Relaxed surfaces of ZnCN2 (I-42d)

Miller indices refer to the conventional cell with roughly a = 8.8 Å, c = 5.4 Å. A slab's termination, or an adsorbate's site, needn't be the most stable one. Unless it was free, the lattice is the bulk crystal's, which may come from another functional.

A (110) slab (12 C, 24 N and 12 Zn atoms), relaxed in r2SCAN with the first 18 atoms held:
48
Lattice="5.4107 0 0 2.7053 6.2132 0 0 0 31.1038" pbc="T T F"
N 3.626 4.576 11.707
N 0.921 1.637 13.183
C 2.029 1.979 13.572
Zn 3.382 4.372 13.71
N 3.137 2.369 13.915
N 7.195 5.475 14.083
Zn 4.734 1.265 14.287
C 6.087 5.086 14.425
N 4.979 4.744 14.814
N 4.979 1.469 16.29
C 0.676 1.127 16.679
Zn 4.734 4.948 16.817
N 1.785 0.738 17.021
N 3.137 3.845 17.189
Zn 3.382 1.842 17.393
C 2.029 4.234 17.531
N 6.331 4.576 17.921
N 3.626 1.637 19.396
N 3.667 1.427 7.048
C 4.755 1.828 7.308
N 5.911 2.265 7.541
Zn 6.014 4.12 7.92
N 4.5 5.318 7.879
Zn 2.027 1.141 7.969
C 3.382 4.975 8.241
N 2.274 4.704 8.671
N 2.209 1.391 10.047
C 3.318 1.099 10.464
Zn 7.425 4.987 10.66
N 4.432 0.747 10.84
N 5.82 3.834 10.92
Zn 6.055 1.819 11.164
C 4.721 4.227 11.294
C 4.721 1.987 19.809
Zn 6.055 4.394 19.939
N 5.82 2.38 20.184
N 4.432 5.466 20.264
Zn 2.014 1.227 20.443
C 3.318 5.114 20.64
N 2.209 4.822 21.057
N 2.274 1.51 22.433
C 3.382 1.238 22.863
Zn 7.438 5.073 23.135
N 4.5 0.895 23.225
Zn 6.014 2.093 23.184
N 5.911 3.948 23.563
C 4.755 4.385 23.796
N 3.667 4.786 24.056
